Relaxed surfaces of Mn3BC (Cmcm)

Miller indices refer to the conventional cell with roughly a = 2.8 Å, b = 9.3 Å, c = 7.1 Å. A slab's termination, or an adsorbate's site, needn't be the most stable one. Unless it was free, the lattice is the bulk crystal's, which may come from another functional.

A (130) slab (10 B, 10 C and 30 Mn atoms, net moment 80.3 μB), relaxed in r2SCAN:
50
Lattice="6.3888 0 0 0 7.0475 0 0 0 23.8574" pbc="T T F"
Mn 6.128 5.286 7.169
B 4.025 5.286 7.26
C 0.292 0.077 7.53
C 0.292 3.446 7.53
Mn 2.238 3.919 7.522
Mn 2.238 6.652 7.522
Mn 4.741 0.401 7.869
Mn 4.741 3.122 7.869
B 2.952 1.762 8.001
Mn 0.879 1.762 8.201
B 2.052 5.286 9.334
Mn 4.152 5.286 9.303
Mn 0.269 3.944 9.611
Mn 0.269 6.627 9.611
C 4.707 0.005 9.821
C 4.707 3.519 9.821
Mn 2.766 0.436 9.975
Mn 2.766 3.088 9.975
B 0.967 1.762 10.269
Mn 5.291 1.762 10.31
Mn 2.126 5.286 11.4
B 0.055 5.286 11.466
Mn 4.641 3.946 11.76
Mn 4.641 6.625 11.76
C 2.698 0 11.929
C 2.698 3.524 11.929
Mn 0.755 0.422 12.097
Mn 0.755 3.102 12.097
B 5.341 1.762 12.392
Mn 3.27 1.762 12.457
Mn 0.105 5.286 13.548
B 4.429 5.286 13.588
Mn 2.63 3.96 13.883
Mn 2.63 6.611 13.883
C 0.689 3.529 14.036
C 0.689 7.042 14.036
Mn 5.127 0.421 14.246
Mn 5.127 3.103 14.246
B 3.344 1.762 14.524
Mn 1.245 1.762 14.555
Mn 4.518 5.286 15.656
B 2.444 5.286 15.856
Mn 0.655 3.925 15.989
Mn 0.655 6.646 15.989
Mn 3.158 0.395 16.335
Mn 3.158 3.129 16.335
C 5.104 3.601 16.328
C 5.104 6.97 16.328
B 1.371 1.762 16.597
Mn 5.657 1.762 16.689
